Relaxed surfaces of Tb2Pd2Pb (P4/mbm)

Miller indices refer to the conventional cell with roughly a = 7.8 Å, c = 3.7 Å. A slab's termination, or an adsorbate's site, needn't be the most stable one. Unless it was free, the lattice is the bulk crystal's, which may come from another functional.

A (201) slab with N added as an adsorbate (1 N, 6 Pb, 12 Pd and 12 Tb atoms), relaxed in RPBE with the first 16 atoms held:
31
Lattice="7.9831 0 0 0 10.9235 0 0 0 22.188" pbc="T T F"
Pd 6.861 1.562 6.649
Pd 5.114 7.024 6.649
Tb 5.342 4.014 6.877
Tb 6.632 9.476 6.877
Pb 3.971 0.8 7.015
Pb 0.021 6.262 7.015
Tb 1.39 3.073 7.633
Tb 2.602 8.535 7.633
Pd 1.062 0.114 7.682
Pd 2.929 5.576 7.682
Pd 7.028 4.17 9.097
Pd 4.947 9.632 9.097
Tb 6.619 1.159 9.458
Tb 5.355 6.621 9.458
Pb 3.992 3.445 9.844
Pb 0 8.906 9.844
Tb 2.625 0.267 10.236
Pd 0.977 2.607 10.438
Tb 1.344 5.701 10.387
Pd 3.063 8.186 10.61
Pd 5.079 1.37 11.975
Tb 6.712 3.896 12.096
N 0.893 4.29 12.139
Pd 6.956 6.959 12.065
Tb 5.378 9.366 12.07
Pb 7.927 0.676 12.699
Tb 2.578 3.082 12.835
Pb 4.157 6.184 12.781
Tb 1.375 8.574 12.846
Pd 2.88 0.032 13.062
Pd 1.395 5.94 13.475

A (201) slab with N added as an adsorbate (1 N, 6 Pb, 12 Pd and 12 Tb atoms), relaxed in RPBE with the first 16 atoms held:
31
Lattice="7.9831 0 0 0 10.9235 0 0 0 22.188" pbc="T T F"
Pd 6.861 1.562 6.649
Pd 5.114 7.024 6.649
Tb 5.342 4.014 6.877
Tb 6.632 9.476 6.877
Pb 3.971 0.8 7.015
Pb 0.021 6.262 7.015
Tb 1.39 3.073 7.633
Tb 2.602 8.535 7.633
Pd 1.062 0.114 7.682
Pd 2.929 5.576 7.682
Pd 7.028 4.17 9.097
Pd 4.947 9.632 9.097
Tb 6.619 1.159 9.458
Tb 5.355 6.621 9.458
Pb 3.992 3.445 9.844
Pb 0 8.906 9.844
Tb 2.627 0.307 10.19
Tb 1.37 5.754 10.221
Pd 1 2.728 10.55
Pd 3.019 8.211 10.578
Pd 5.133 1.242 11.99
Pd 6.936 6.857 11.983
Tb 5.335 9.276 12.058
Tb 6.651 3.837 12.155
Pb 3.994 6.121 12.681
Pb 7.959 0.677 12.807
Tb 1.379 8.326 12.848
Tb 2.701 2.903 12.959
N 0.557 3.099 12.981
Pd 1.161 5.438 13.038
Pd 2.851 10.802 12.969

A (201) slab (6 Pb, 12 Pd and 12 Tb atoms), relaxed in RPBE with the first 16 atoms held:
30
Lattice="7.9831 0 0 0 10.9235 0 0 0 22.188" pbc="T T F"
Pd 6.861 1.562 6.649
Pd 5.114 7.024 6.649
Tb 5.342 4.014 6.877
Tb 6.632 9.476 6.877
Pb 3.971 0.8 7.015
Pb 0.021 6.262 7.015
Tb 1.39 3.073 7.633
Tb 2.602 8.535 7.633
Pd 1.062 0.114 7.682
Pd 2.929 5.576 7.682
Pd 7.028 4.17 9.097
Pd 4.947 9.632 9.097
Tb 6.619 1.159 9.458
Tb 5.355 6.621 9.458
Pb 3.992 3.445 9.844
Pb 0 8.906 9.844
Tb 2.632 0.273 10.233
Tb 1.361 5.737 10.237
Pd 0.952 2.716 10.584
Pd 3.04 8.18 10.586
Pd 5.054 1.328 12.006
Pd 6.928 6.788 12.012
Tb 6.608 3.824 12.065
Tb 5.373 9.287 12.062
Pb 7.958 0.633 12.687
Pb 4.022 6.095 12.685
Tb 2.631 2.896 12.808
Tb 1.365 8.359 12.81
Pd 2.874 10.81 13.046
Pd 1.129 5.35 13.05
